Relaxed surfaces of Ba5Sn4Sc4KNa (I4mm)

Miller indices refer to the conventional cell with roughly a = 4.9 Å, c = 49.5 Å. A slab's termination, or an adsorbate's site, needn't be the most stable one. Unless it was free, the lattice is the bulk crystal's, which may come from another functional.

A (001) slab (5 Ba, 1 K, 1 Na, 4 Sc and 4 Sn atoms, net moment 3.7 μB), relaxed in r2SCAN+rVV10 with the first 9 atoms held:
15
Lattice="4.8493 0 0 0 4.8493 0 0 0 37.4997" pbc="T T F"
Ba 0 0 12.409
Sn 2.425 2.425 13.683
Sc 2.425 0 15.46
Sc 0 2.425 15.46
Sn 0 0 17.248
Ba 2.425 2.425 18.443
Ba 0 0 21.013
Ba 2.425 2.425 23.591
Sn 0 0 24.795
K 0 0 7.712
Na 2.425 2.425 10.143
Sc 2.425 0 26.589
Sc 0 2.425 26.589
Sn 2.425 2.425 28.394
Ba 0 0 29.617

A (103) slab (15 Ba, 3 K, 3 Na, 12 Sc and 12 Sn atoms, net moment 9.3 μB), relaxed in r2SCAN+rVV10 with the first 17 atoms held:
45
Lattice="4.8493 0 0 -2.4247 25.4992 0 0 0 29.9995" pbc="T T F"
Ba 2.425 11.726 12.548
Ba 0 4.087 12.804
Sc 0 14.65 13.418
Ba 0 23.135 13.414
Sn 2.425 16.365 13.928
Na 0 8.855 14.223
Sc 0 0.507 14.268
Sn 2.425 2.242 14.785
Ba 2.425 19.973 15.002
Sn 0 12.256 15.235
Sc 2.425 13.959 15.742
K 2.425 6.022 15.909
Sn 2.425 23.597 16.081
Ba 0 16.818 16.593
Sc 0 25.315 16.592
Ba 2.425 10.343 17.196
Ba 0 2.704 17.452
Ba 2.425 13.64 7.898
Ba 0 25.031 8.659
Sc 0 16.256 8.921
Sn 2.425 17.68 9.333
Na 0 10.537 9.448
Ba 2.425 21.2 9.74
Sc 0 2.075 9.763
K 2.425 6.999 9.939
Sn 2.425 3.478 10.211
Sn 0 13.738 10.545
Sc 2.425 15.36 11.168
Sn 2.425 25.042 11.363
Sc 2.425 1.164 12.025
Ba 0 18.292 11.982
Sc 0 13.306 17.992
Ba 0 21.665 17.974
Sn 2.425 14.975 18.646
Sc 2.425 24.625 18.826
Sn 2.425 0.81 19.488
Na 0 7.868 19.694
Sn 0 10.994 19.796
Sc 2.425 12.406 20.22
Ba 2.425 18.756 20.193
Sn 2.425 22.247 20.615
K 2.425 4.45 20.864
Sc 0 23.677 20.972
Ba 0 14.962 21.298
Ba 0 0.658 22.146

A (110) slab (20 Ba, 4 K, 4 Na, 16 Sc and 16 Sn atoms, net moment 14.5 μB), relaxed in r2SCAN+rVV10 with the first 26 atoms held:
60
Lattice="6.858 0 0 -3.429 24.4397 0 0 0 29.5159" pbc="T T F"
Ba 3.429 0.007 13.043
Ba 0 2.585 13.043
Sn 3.429 3.789 13.043
Sn 0 7.391 13.043
Ba 3.429 8.594 13.043
K 0 11.334 13.043
Na 3.429 13.568 13.043
Ba 0 15.843 13.043
Sn 3.429 17.117 13.043
Sn 0 20.682 13.043
Ba 3.429 21.877 13.043
Sc 1.714 5.581 14.758
Sc 5.143 5.581 14.758
Sc -1.714 18.894 14.758
Sc 1.714 18.894 14.758
Ba 0 0.007 16.472
Ba 3.429 2.585 16.472
Sn 0 3.789 16.472
Sn 3.429 7.391 16.472
Ba 0 8.594 16.472
K 3.429 11.334 16.472
Na 0 13.568 16.472
Ba 3.429 15.843 16.472
Sn 0 17.117 16.472
Sn 3.429 20.682 16.472
Ba 0 21.877 16.472
Sc -1.722 18.912 8.217
Sc 1.722 18.912 8.217
Ba 0 7.367 8.885
Ba 3.429 3.444 9.092
K 3.429 10.741 9.266
Ba 0 0.302 9.472
Na 0 13.612 9.533
Sn 0 16.992 9.629
Sn 3.429 20.881 9.597
Ba 0 21.976 9.649
Sn 0 3.872 9.723
Sn 3.429 7.154 9.698
Ba 3.429 15.825 9.725
Sc -1.726 18.919 11.292
Sc 1.726 18.919 11.292
Sc 1.71 5.577 11.45
Sc 5.148 5.577 11.45
Sc -1.708 18.911 18.079
Sc 1.708 18.911 18.079
Sc 1.723 5.563 18.216
Sc 5.135 5.563 18.216
Ba 3.429 8.626 19.828
Sn 3.429 17.314 19.805
Sn 0 20.586 19.812
Ba 0 2.496 19.86
Sn 3.429 3.597 19.912
Sn 0 7.52 19.887
Ba 0 24.154 20.046
Na 3.429 14.136 20.071
K 0 11.397 20.214
Ba 0 16.948 20.512
Ba 3.429 20.992 20.483
Sc 1.712 5.564 21.281
Sc 5.146 5.564 21.281

A (101) slab (15 Ba, 3 K, 3 Na, 12 Sc and 12 Sn atoms, net moment 9.5 μB), relaxed in r2SCAN+rVV10 with the first 15 atoms held:
45
Lattice="4.8493 0 0 -2.4247 24.5597 0 0 0 29.7687" pbc="T T F"
Ba 2.425 1.854 12.726
Sc 0 4.836 13.021
Sn 2.425 6.637 13.2
K 2.425 10.561 13.589
Ba 2.425 15.048 14.035
Sc 0 18.083 14.336
Sn 2.425 19.863 14.512
Ba 2.425 23.61 14.884
Sn 0 2.813 15.257
Sc 2.425 4.596 15.434
Ba 0 7.595 15.732
Na 0 12.545 16.223
Sn 0 16.076 16.573
Sc 2.425 17.844 16.749
Ba 0 20.813 17.043
Ba 2.425 2.832 7.779
K 2.425 10.527 7.832
Sc 0 5.567 8.365
Sn 2.425 7.048 8.508
Ba 2.425 15.938 9.109
Ba 2.425 23.794 9.533
Sc 0 18.758 9.663
Sn 2.425 20.265 9.779
Sn 0 3.306 10.363
Sc 2.425 5.082 10.699
Ba 0 8.177 10.926
Na 0 13.011 11.006
Sn 0 16.534 11.703
Sc 2.425 18.303 12.001
Ba 0 21.357 12.244
Ba 2.425 1.272 17.512
Sc 0 4.37 17.758
Sn 2.425 6.157 18.092
Ba 2.425 14.519 18.841
K 2.425 9.978 18.855
Sc 0 17.598 19.093
Sn 2.425 19.321 19.42
Sn 0 2.393 19.981
Sc 2.425 3.864 20.058
Ba 2.425 23.435 20.293
Ba 0 6.539 20.754
Sn 0 15.662 21.287
Sc 2.425 17.131 21.468
Na 0 12.608 21.808
Ba 0 19.854 22.069

A (118) slab (20 Ba, 4 K, 4 Na, 16 Sc and 16 Sn atoms, net moment 14.2 μB), relaxed in r2SCAN+rVV10 with the first 19 atoms held:
60
Lattice="6.858 0 0 3.429 28.0255 0 0 0 28.9554" pbc="T T F"
Sn 3.429 13.249 12.627
K 3.429 6.528 12.787
Ba 3.429 21.319 13.224
Sn 6.858 1.411 13.848
Na 6.858 8.476 13.881
Ba 3.429 2.46 14.436
Sn 6.858 16.358 14.372
Ba 6.858 23.567 14.486
Sc 5.143 27.019 14.457
Sc 8.572 27.019 14.457
Ba 3.429 10.46 14.994
Sc 1.714 13.959 14.992
Sc 5.143 13.959 14.992
Ba 3.429 17.4 14.957
Sn 3.429 24.617 15.075
Sn 6.858 11.57 15.617
K 6.858 4.849 15.777
Ba 6.858 19.641 16.214
Sn 6.858 27.758 16.838
Na 6.83 12.105 8.067
Sn 6.852 19.767 8.623
Ba 3.425 20.688 8.775
Ba 3.423 13.898 9.114
Sc 5.206 17.421 9.186
Sc 8.5 17.43 9.194
K 6.864 8.364 9.474
Sn 6.847 14.966 9.61
Ba 6.856 23.08 9.992
Na 3.421 10.297 10.8
Sn 3.427 2.995 11.017
Ba 6.856 3.907 11.234
Sn 3.427 18.102 11.449
Ba 3.427 25.197 11.492
Sc 1.756 0.666 11.571
Sc 5.097 0.666 11.572
Ba 6.857 12.146 12.009
Sc 5.136 15.679 12.015
Sc 8.573 15.669 12.008
Sn 6.856 26.253 12.037
Ba 6.857 19.201 12.116
Na 3.436 7.074 17.025
Sn 3.428 14.722 17.407
Ba 3.43 21.784 17.361
Sc 5.198 25.285 17.397
Sc 8.522 25.283 17.398
Ba 6.856 0.726 17.463
Sc 1.758 12.293 17.885
Sc 5.103 12.293 17.885
Ba 6.858 15.77 17.947
Sn 6.859 22.845 18.001
Ba 6.86 9 18.197
Sn 3.431 9.989 18.464
K 3.405 3.598 19.01
Ba 3.429 17.876 19.461
Sn 3.431 25.876 19.743
Sc 5.132 23.514 20.31
Sc 8.587 23.514 20.31
Ba 6.862 27.042 20.343
Ba 6.859 20.248 20.652
Sn 3.43 21.196 20.833

A (105) slab (15 Ba, 3 K, 3 Na, 12 Sc and 12 Sn atoms, net moment 10 μB), relaxed in r2SCAN+rVV10 with the first 18 atoms held:
45
Lattice="4.8493 0 0 -2.4247 27.2814 0 0 0 29.4209" pbc="T T F"
Ba 2.425 6.651 12.244
Ba 0 13.134 12.754
Sn 0 24.205 12.833
Na 0 3.535 13.406
Sn 2.425 19.901 13.404
Sc 0 9.383 13.6
Sc 0 21.506 14.2
Sn 2.425 10.986 14.395
K 2.425 0.456 14.585
Sn 0 6.714 14.982
Ba 0 17.745 15.041
Ba 2.425 24.206 15.539
Sc 2.425 8.306 15.772
Ba 2.425 14.358 16.068
Sc 2.425 20.429 16.372
Ba 2.425 4.496 16.588
Ba 0 10.979 17.098
Sn 0 22.05 17.177
Ba 2.425 9.317 7.989
Na 0 6.043 8.966
Sn 2.425 22.486 9.253
Sc 0 11.708 9.41
K 2.425 2.749 9.79
Sc 0 23.747 9.856
Sn 2.425 13.029 10.056
Sn 0 8.96 10.605
Ba 0 20.143 10.55
Ba 2.425 26.21 11.11
Ba 2.425 16.365 11.286
Sc 2.425 10.446 11.501
Sc 2.425 22.62 12.157
Sn 2.425 17.693 17.749
Sc 0 7.286 17.879
Sc 0 19.3 18.399
Na 0 1.66 18.601
Sn 2.425 8.818 18.816
K 0 25.6 19.012
Sn 0 4.692 19.261
Ba 0 15.64 19.513
Sc 2.425 6.004 19.884
Ba 2.425 21.826 19.995
Ba 2.425 11.883 20.693
Sc 2.425 18.193 20.708
Sn 0 19.504 21.287
Ba 0 8.197 21.49

A (105) slab (25 Ba, 5 K, 5 Na, 20 Sc and 20 Sn atoms, net moment 16 μB), relaxed in r2SCAN+rVV10 with the first 18 atoms held:
75
Lattice="4.8493 0 0 -2.4247 27.2814 0 0 0 38.1093" pbc="T T F"
Ba 2.425 4.496 16.588
Ba 0 10.979 17.098
Sn 0 22.05 17.177
Na 0 1.38 17.75
Sn 2.425 17.746 17.748
Sc 0 7.229 17.944
Sc 0 19.351 18.544
Sn 2.425 8.831 18.739
K 0 25.583 18.929
Sn 0 4.559 19.327
Ba 0 15.59 19.385
Ba 2.425 22.051 19.883
Sc 2.425 6.151 20.116
Ba 2.425 12.204 20.412
Sc 2.425 18.274 20.717
Ba 2.425 2.341 20.933
Ba 0 8.824 21.442
Sn 0 19.896 21.521
Ba 2.425 9.463 8.022
Na 0 6.145 8.927
Sn 2.425 22.752 9.361
Sc 0 11.804 9.5
K 2.425 2.786 9.565
Sc 0 23.965 10.036
Sn 2.425 13.107 10.143
Ba 0 20.328 10.5
Sn 0 9.036 10.625
Ba 2.425 16.457 11.206
Ba 2.425 26.398 11.282
Sc 2.425 10.52 11.572
Ba 2.425 6.713 12.185
Sc 2.425 22.773 12.273
Ba 0 13.239 12.855
Sn 0 24.393 13.022
Na 0 3.516 13.132
Sn 2.425 19.959 13.293
Sc 0 9.421 13.623
Sc 0 21.554 14.221
Sn 2.425 11.006 14.489
K 2.425 0.555 14.574
Ba 0 17.768 14.858
Sn 0 6.736 14.965
Ba 2.425 24.292 15.702
Sc 2.425 8.295 15.769
Ba 2.425 14.446 16.046
Sc 2.425 20.426 16.3
Na 2.425 26.444 21.977
Sn 2.425 15.593 22.067
Sc 0 5.073 22.294
Sc 0 17.184 22.922
Sn 2.425 6.616 23.111
K 0 23.336 23.493
Sn 0 2.362 23.557
Ba 0 13.323 23.616
Ba 2.425 19.824 24.316
Sc 2.425 3.92 24.474
Ba 2.425 9.982 24.805
Sc 2.425 16.046 25.018
Ba 2.425 0.074 25.082
Ba 0 6.63 25.919
Sn 0 17.654 25.909
Sn 2.425 13.29 26.355
Sc 0 2.882 26.482
Sc 0 14.873 27.019
Na 2.425 24.498 27.179
Sn 2.425 4.41 27.514
Sn 0 0.244 27.773
K 0 21.183 27.82
Ba 0 11.205 28.183
Sc 2.425 1.54 28.414
Ba 2.425 17.375 28.691
Sc 2.425 13.74 29.321
Ba 2.425 7.426 29.484
Sn 0 15.03 29.921
Ba 0 3.663 30.131

A (114) slab (20 Ba, 4 K, 4 Na, 16 Sc and 16 Sn atoms, net moment 14.1 μB), relaxed in r2SCAN+rVV10 with the first 24 atoms held:
60
Lattice="6.858 0 0 3.429 25.3837 0 0 0 28.332" pbc="T T F"
Ba 6.858 19.211 11.814
K 6.858 8.133 12.267
Sc 1.714 2.131 12.363
Sc 5.143 2.131 12.363
Ba 3.429 21.685 12.508
Sc 5.143 15.875 12.658
Sc 8.572 15.875 12.658
Na 3.429 10.285 12.87
Ba 6.858 24.167 13.204
Ba 6.858 12.475 13.485
Sn 3.429 25.326 13.53
Sn 3.429 13.701 13.829
Sn 3.429 3.411 14.503
Ba 6.858 4.569 14.828
Sn 6.858 17.134 14.792
Ba 3.429 18.284 15.115
K 3.429 7.207 15.568
Sc 1.714 1.205 15.665
Sc 5.143 1.205 15.665
Ba 6.858 20.759 15.81
Sc 5.143 14.949 15.96
Sc 8.572 14.949 15.96
Na 6.858 9.358 16.172
Ba 3.429 23.241 16.506
Ba 6.858 6.112 8.035
Sn 3.429 5.224 8.126
Sn 6.858 18.987 8.322
Ba 3.429 19.941 8.287
K 3.429 8.875 8.532
Ba 6.858 22.582 8.961
Sc 1.773 3.113 9.252
Sc 5.085 3.113 9.252
Sc 5.201 16.848 9.437
Sc 8.515 16.848 9.437
Na 6.858 11.336 9.462
Ba 3.429 25.047 9.916
Sn 3.429 0.793 10.188
Ba 3.429 13.43 10.259
Sn 6.858 14.59 10.491
Sn 6.858 4.402 11.267
Sn 3.429 18.051 11.484
Ba 3.429 5.589 11.613
Ba 3.429 11.498 16.674
Sn 6.858 24.392 16.823
Sn 6.858 12.705 17.059
Sn 6.858 2.506 17.836
Ba 3.429 3.62 18.082
Sn 3.429 16.267 18.136
Ba 6.858 17.396 18.412
Sc 1.655 0.231 18.862
Sc 5.203 0.231 18.862
Sc 5.091 13.958 19.088
Sc 8.625 13.958 19.088
K 6.858 6.001 19.298
Ba 3.429 19.881 19.361
Na 3.429 8.638 19.578
Ba 6.858 22.525 20.025
Sn 3.429 23.476 19.994
Ba 6.858 10.907 20.237
Sn 3.429 11.84 20.185

A (102) slab (25 Ba, 5 K, 5 Na, 20 Sc and 20 Sn atoms, net moment 16.6 μB), relaxed in r2SCAN+rVV10 with the first 25 atoms held:
75
Lattice="4.8493 0 0 0 49.8324 0 0 0 27.5176" pbc="T T F"
Sn 2.425 6.778 11.715
Ba 2.425 32.874 11.949
Sn 0 45.203 11.924
Ba 0 21.459 12.156
K 2.425 10.646 12.483
Ba 0 48.896 12.657
Na 2.425 37.753 12.918
Ba 0 26.508 13.158
Sn 0 2.773 13.393
Ba 2.425 15.068 13.36
Sn 2.425 41.234 13.608
Sc 2.425 4.531 13.741
Sc 2.425 29.447 13.741
Sc 0 18.061 13.954
Sc 0 42.977 13.954
Sn 0 31.222 14.094
Ba 0 7.486 14.328
Sn 2.425 19.815 14.302
Ba 2.425 45.903 14.535
K 0 35.09 14.861
Ba 2.425 23.508 15.035
Na 0 12.365 15.296
Ba 2.425 1.12 15.537
Ba 0 39.513 15.739
Sn 2.425 27.217 15.771
Ba 0 0.753 7.406
Na 2.425 39.648 7.53
Ba 0 27.912 8.315
Ba 2.425 16.462 8.59
Sn 0 3.857 8.729
K 0 35.579 8.878
Sn 2.425 42.332 8.976
Sc 2.425 5.28 9.114
Sc 2.425 30.575 9.122
Sc 0 19.19 9.286
Sc 0 43.795 9.278
Ba 0 8.083 9.382
Sn 0 32.022 9.421
Sn 2.425 20.647 9.577
Ba 2.425 46.686 9.571
Ba 2.425 24.201 9.757
Na 0 13.363 10.376
Ba 2.425 1.993 10.756
Sn 2.425 28.175 10.942
Ba 0 40.427 10.936
Sn 0 16.845 11.167
Sc 0 4.996 11.461
Sc 0 29.891 11.453
Sc 2.425 18.529 11.656
Sc 2.425 43.452 11.658
Sn 0 15.748 15.941
Sc 0 4.076 16.044
Sc 0 28.96 16.014
Sc 2.425 17.519 16.202
Sc 2.425 42.494 16.273
Sn 2.425 5.803 16.533
Ba 2.425 31.923 16.759
Sn 0 44.165 16.767
Ba 0 20.454 17.2
K 2.425 9.596 17.505
Ba 0 48.21 17.998
Sn 0 1.918 18.106
Ba 0 25.748 18.133
Ba 2.425 14.315 18.186
Sc 2.425 3.367 18.33
Sn 2.425 40.354 18.281
Sc 2.425 28.603 18.419
Sc 0 17.05 18.648
Na 2.425 37.176 18.616
Sc 0 41.805 18.62
Sn 0 30.069 18.713
Sn 2.425 18.412 18.953
Ba 0 5.938 19.187
Ba 2.425 44.479 19.449
K 0 33.107 20.409

A (112) slab (20 Ba, 4 K, 4 Na, 16 Sc and 16 Sn atoms, net moment 13.7 μB), relaxed in r2SCAN+rVV10 with the first 22 atoms held:
60
Lattice="6.858 0 0 0 24.6791 0 0 0 29.2832" pbc="T T F"
Ba 3.429 14.737 12.47
Sn 0 15.998 12.647
Sc 1.714 4.336 12.742
Sc 5.143 4.336 12.742
Sn 3.429 19.529 13.142
Ba 0 20.712 13.308
Ba 3.429 23.257 13.666
Ba 0 1.131 14.024
Sn 3.429 2.323 14.191
Sc 1.714 17.519 14.592
Sc 5.143 17.519 14.592
Sn 0 5.89 14.691
Ba 3.429 7.081 14.859
K 0 9.795 15.239
Na 3.429 12.008 15.55
Ba 0 14.26 15.866
Sn 3.429 15.522 16.043
Sc 1.714 3.859 16.138
Sc 5.143 3.859 16.138
Sn 0 19.052 16.538
Ba 3.429 20.236 16.704
Ba 0 22.781 17.061
Ba 3.429 7.666 7.866
K 0 10.602 7.979
Sn 0 6.853 8.129
Na 3.429 13.565 8.625
Ba 0 16.44 8.582
Ba 3.429 20.419 9.236
Sn 3.429 16.665 9.366
Sc 1.651 4.897 9.523
Sc 5.207 4.897 9.523
Sn 0 19.912 9.827
Ba 0 23.502 10.085
Ba 3.429 1.582 10.637
Sn 0 2.712 10.759
Sn 3.429 6.435 11.345
Sc 1.708 17.999 11.302
Sc 5.15 17.999 11.302
Ba 0 7.674 11.533
K 3.429 10.319 11.528
Na 0 12.775 11.654
Ba 3.429 0.522 17.326
Sn 0 1.799 17.545
Sc 1.724 17.052 18.023
Sc 5.134 17.052 18.023
Sn 3.429 5.427 18.12
Ba 0 6.557 18.208
Na 0 11.525 19.024
K 3.429 9.005 19.179
Ba 3.429 13.776 19.152
Sc 1.789 3.262 19.389
Sc 5.069 3.262 19.389
Sn 0 14.91 19.396
Sn 3.429 18.734 19.972
Ba 0 19.858 20.073
Ba 3.429 22.394 20.722
Sn 3.429 1.296 20.787
Ba 0 0.383 20.974
Sc 1.72 16.605 21.068
Sc 5.138 16.605 21.068

A (100) slab (25 Ba, 5 K, 5 Na, 20 Sc and 20 Sn atoms, net moment 18 μB), relaxed in r2SCAN+rVV10 with the first 15 atoms held:
75
Lattice="4.8493 0 0 0 48.8795 0 0 0 25.4986" pbc="T T F"
Ba 0 0.007 12.749
Sn 0 3.789 12.749
Sc 2.425 5.581 12.749
Ba 0 8.594 12.749
Na 0 13.568 12.749
Sn 0 17.117 12.749
Sc 2.425 18.894 12.749
Ba 0 21.877 12.749
Ba 0 27.025 12.749
Sc 2.425 30.021 12.749
Sn 0 31.831 12.749
K 0 35.774 12.749
Ba 0 40.283 12.749
Sc 2.425 43.333 12.749
Sn 0 45.122 12.749
K 0 35.1 7.04
Na 0 14.277 7.18
Ba 0 0 7.487
Ba 0 7.987 7.645
Ba 0 21.647 7.685
Ba 0 27.294 7.686
Ba 0 40.715 7.764
Sn 0 3.703 7.985
Sc 2.425 5.227 8.043
Sn 0 17.273 7.996
Sc 2.425 18.772 7.963
Sc 2.425 30.171 7.979
Sn 0 31.673 8.004
Sc 2.425 43.598 7.998
Sn 0 45.15 7.968
K 2.425 11.279 9.836
Na 2.425 37.958 9.888
Sn 2.425 7.348 10.242
Ba 2.425 24.458 10.248
Ba 2.425 2.452 10.329
Ba 2.425 15.837 10.299
Sn 2.425 20.695 10.26
Sn 2.425 28.222 10.258
Ba 2.425 33.069 10.296
Sn 2.425 41.572 10.269
Ba 2.425 46.418 10.303
Sc 0 5.512 10.368
Sc 0 18.927 10.394
Sc 0 29.999 10.409
Sc 0 43.388 10.363
Sc 0 5.512 15.13
Sc 0 18.927 15.104
Sc 0 29.999 15.089
Sc 0 43.388 15.135
Ba 2.425 2.452 15.17
Ba 2.425 15.837 15.2
Sn 2.425 20.695 15.239
Sn 2.425 28.222 15.24
Ba 2.425 33.069 15.203
Sn 2.425 41.572 15.23
Ba 2.425 46.418 15.196
Sn 2.425 7.348 15.257
Ba 2.425 24.458 15.251
Na 2.425 37.958 15.61
K 2.425 11.279 15.663
Sn 0 3.703 17.513
Sc 2.425 5.227 17.455
Sn 0 17.273 17.503
Sc 2.425 18.772 17.536
Sc 2.425 30.171 17.519
Sn 0 31.673 17.495
Sc 2.425 43.598 17.5
Sn 0 45.15 17.531
Ba 0 40.715 17.734
Ba 0 21.647 17.814
Ba 0 27.294 17.813
Ba 0 7.987 17.854
Ba 0 0 18.012
Na 0 14.277 18.318
K 0 35.1 18.459

A (102) slab (25 Ba, 5 K, 5 Na, 20 Sc and 20 Sn atoms, net moment 16.9 μB), relaxed in r2SCAN+rVV10 with the first 27 atoms held:
75
Lattice="4.8493 0 0 0 49.8324 0 0 0 27.4305" pbc="T T F"
Ba 0 7.486 11.688
Sn 2.425 19.815 11.663
Ba 2.425 45.903 11.895
K 0 35.09 12.222
Ba 2.425 23.508 12.396
Na 0 12.365 12.657
Ba 2.425 1.12 12.897
Sn 2.425 27.217 13.132
Ba 0 39.513 13.099
Sn 0 15.846 13.347
Sc 0 4.059 13.48
Sc 0 28.975 13.48
Sc 2.425 17.589 13.693
Sc 2.425 42.505 13.693
Sn 2.425 5.834 13.833
Sn 0 44.259 14.041
Ba 2.425 31.93 14.067
Ba 0 20.515 14.274
K 2.425 9.702 14.6
Ba 0 47.952 14.774
Na 2.425 36.809 15.035
Ba 0 25.564 15.276
Sn 0 1.829 15.51
Ba 2.425 14.124 15.478
Sn 2.425 40.29 15.725
Sc 2.425 3.587 15.859
Sc 2.425 28.503 15.859
Na 0 14.281 7.256
Ba 2.425 2.543 7.997
Ba 0 40.904 8.324
Sn 2.425 28.626 8.484
K 2.425 10.207 8.618
Sn 0 16.953 8.731
Sc 0 5.201 8.834
Sc 0 29.978 8.82
Sc 2.425 18.418 9.017
Sc 2.425 43.622 9.036
Sn 2.425 6.646 9.158
Ba 2.425 32.696 9.189
Ba 0 21.266 9.295
Sn 0 45.08 9.313
Ba 0 48.631 9.439
Na 2.425 37.815 10.13
Ba 0 26.592 10.249
Sn 0 2.838 10.676
Ba 2.425 15.043 10.677
Sn 2.425 41.275 10.916
Sc 2.425 4.514 11.183
Sc 2.425 29.537 11.238
Sc 0 18.079 11.405
Sc 0 42.964 11.387
Sn 0 31.347 11.497
Sc 0 17.111 16.017
Sc 0 42.04 15.977
Sn 0 30.207 16.307
Ba 0 6.544 16.517
Sn 2.425 18.785 16.514
Ba 2.425 45.02 16.687
K 0 34.069 17.267
Ba 2.425 22.733 17.603
Ba 2.425 0.338 17.871
Sn 2.425 26.318 17.87
Sn 0 14.964 18.02
Ba 0 38.888 17.989
Sc 0 27.771 18.133
Sc 0 3.235 18.186
Na 0 11.786 18.348
Sc 2.425 41.726 18.345
Sc 2.425 16.412 18.355
Sn 2.425 4.718 18.531
Sn 0 43.169 18.708
Ba 2.425 30.38 18.959
Ba 0 19.061 19.206
Ba 0 46.278 20.027
K 2.425 7.799 20.138
